Relaxed surfaces of CaF2 (Fm-3m)

Miller indices refer to the conventional cell with roughly a = 5.5 Å. A slab's termination, or an adsorbate's site, needn't be the most stable one. Unless it was free, the lattice is the bulk crystal's, which may come from another functional.

A (111) slab (5 Ca and 10 F atoms), relaxed in r2SCAN+rVV10:
15
Lattice="3.8307 0 0 -1.9154 3.3175 0 0 0 29.0949" pbc="T T F"
F 1.915 1.106 7.5
Ca 0 0 8.298
F 0 2.212 9.087
F 0 0 10.629
Ca 0 2.212 11.418
F 1.915 1.106 12.2
F 0 2.212 13.765
Ca 1.915 1.106 14.547
F 0 0 15.33
F 1.915 1.106 16.895
Ca 0 0 17.677
F 0 2.212 18.466
F 0 0 20.008
Ca 0 2.212 20.797
F 1.915 1.106 21.595

A (110) slab (16 Ca and 32 F atoms), relaxed in r2SCAN+rVV10:
48
Lattice="3.8307 0 0 0 10.8349 0 0 0 30.3428" pbc="T T F"
F 1.915 1.341 7.54
F 1.915 9.494 7.54
Ca 0 0 7.717
F 0 3.947 9.36
F 0 6.888 9.36
F 0 1.315 9.506
Ca 1.915 2.692 9.464
Ca 1.915 8.142 9.464
F 0 9.52 9.506
Ca 0 5.417 11.192
F 1.915 4.067 11.307
F 1.915 6.767 11.307
Ca 0 0 11.436
F 1.915 1.356 11.373
F 1.915 9.479 11.373
F 0 4.073 13.206
F 0 6.762 13.206
F 0 1.364 13.299
Ca 1.915 2.736 13.259
Ca 1.915 8.099 13.259
F 0 9.471 13.299
Ca 0 5.417 15.122
Ca 0 0 15.221
F 1.915 1.354 15.187
F 1.915 4.064 15.156
F 1.915 6.771 15.156
F 1.915 9.481 15.187
F 0 4.053 17.044
F 0 6.782 17.044
F 0 1.345 17.137
Ca 1.915 2.681 17.084
Ca 1.915 8.154 17.084
F 0 9.49 17.137
Ca 0 5.417 18.906
F 1.915 1.35 19.036
F 1.915 4.061 18.97
F 1.915 6.774 18.97
F 1.915 9.485 19.036
Ca 0 0 19.151
F 0 4.102 20.837
F 0 6.733 20.837
Ca 1.915 2.725 20.879
Ca 1.915 8.11 20.879
F 0 1.47 20.983
F 0 9.365 20.983
Ca 0 5.417 22.625
F 1.915 4.077 22.803
F 1.915 6.758 22.803

A (331) slab (10 Ca and 20 F atoms), relaxed in r2SCAN+rVV10:
30
Lattice="3.8307 0 0 1.9154 8.3488 0 0 0 26.827" pbc="T T F"
F 1.915 1.45 7.498
Ca 3.831 0.127 7.962
F 3.831 7.215 8.074
F 3.831 4.314 8.738
Ca 1.915 3.101 9.113
F 3.831 1.759 9.455
F 1.915 7.477 9.986
Ca 3.831 6.134 10.194
F 1.915 4.857 10.609
F 1.915 2.209 11.261
Ca 3.831 0.866 11.59
F 3.831 7.898 11.84
F 3.831 5.278 12.455
Ca 1.915 3.983 12.802
F 3.831 2.648 13.104
F 1.915 8.338 13.723
Ca 3.831 7.003 14.025
F 1.915 5.708 14.372
F 1.915 3.087 14.987
Ca 3.831 1.771 15.237
F 1.915 0.428 15.566
F 3.831 6.128 16.218
Ca 1.915 4.852 16.633
F 3.831 3.508 16.841
F 3.831 0.877 17.372
Ca 3.831 7.884 17.714
F 1.915 6.671 18.089
F 1.915 3.771 18.753
Ca 3.831 2.509 18.865
F 1.915 1.186 19.329

A (111) slab (7 Ca and 14 F atoms), relaxed in r2SCAN+rVV10 with the first 5 atoms held:
21
Lattice="3.8307 0 0 -1.9154 3.3175 0 0 0 35.3504" pbc="T T F"
F 0 0 15.329
F 1.915 1.106 16.893
Ca 0 0 17.675
F 0 2.212 18.457
F 0 0 20.021
F 1.915 1.106 7.5
Ca 0 0 8.298
F 0 2.212 9.087
F 0 0 10.629
Ca 0 2.212 11.418
F 1.915 1.106 12.2
F 0 2.212 13.765
Ca 1.915 1.106 14.547
Ca 0 2.212 20.803
F 1.915 1.106 21.585
F 0 2.212 23.15
Ca 1.915 1.106 23.933
F 0 0 24.721
F 1.915 1.106 26.264
Ca 0 0 27.053
F 0 2.212 27.85

A (221) slab (12 Ca and 24 F atoms), relaxed in r2SCAN+rVV10:
36
Lattice="3.8307 0 0 0 11.4921 0 0 0 25.8549" pbc="T T F"
F 1.915 1.461 7.505
Ca 0 0.192 8.098
F 1.915 10.431 8.319
F 0 4.499 8.405
Ca 1.915 3.272 8.929
F 1.915 7.555 9.275
F 0 1.99 9.409
Ca 0 6.365 9.788
F 0 10.884 10.202
F 1.915 5.09 10.289
Ca 1.915 9.537 10.513
F 0 8.31 11.054
F 1.915 2.562 11.171
Ca 0 1.29 11.646
F 0 5.744 12.029
F 1.915 11.483 11.991
Ca 1.915 4.456 12.536
F 1.915 8.931 12.846
F 0 3.2 13.009
Ca 0 7.674 13.319
F 1.915 6.386 13.826
F 0 0.648 13.864
Ca 1.915 10.84 14.209
F 0 9.568 14.684
F 1.915 3.82 14.801
Ca 0 2.594 15.341
F 0 7.04 15.566
F 1.915 1.247 15.653
Ca 1.915 5.765 16.067
F 1.915 10.14 16.445
F 0 4.575 16.58
Ca 0 8.859 16.926
F 0 1.7 17.536
F 1.915 7.631 17.45
Ca 1.915 0.447 17.756
F 0 10.67 18.35

A (211) slab (10 Ca and 20 F atoms), relaxed in r2SCAN+rVV10:
30
Lattice="3.8307 0 0 0 9.3833 0 0 0 27.1841" pbc="T T F"
F 1.915 0.388 7.618
Ca 0 9.128 8.515
F 0 6.855 8.58
Ca 1.915 6.176 9.737
F 1.915 3.86 9.763
F 1.915 8.43 9.828
F 0 0.888 10.557
Ca 0 3.166 10.855
F 0 5.469 10.862
Ca 1.915 9.378 11.874
F 1.915 2.29 11.979
F 1.915 7 11.987
F 0 8.681 12.946
F 0 3.92 13.019
Ca 0 6.274 13.04
Ca 1.915 3.11 14.144
F 1.915 0.702 14.239
F 1.915 5.464 14.165
F 0 2.384 15.197
F 0 7.093 15.205
Ca 0 0.005 15.31
F 1.915 3.915 16.322
Ca 1.915 6.218 16.329
F 1.915 8.496 16.627
F 0 0.953 17.356
Ca 0 3.208 17.447
F 0 5.523 17.421
F 1.915 2.529 18.604
Ca 1.915 0.255 18.669
F 0 8.995 19.566
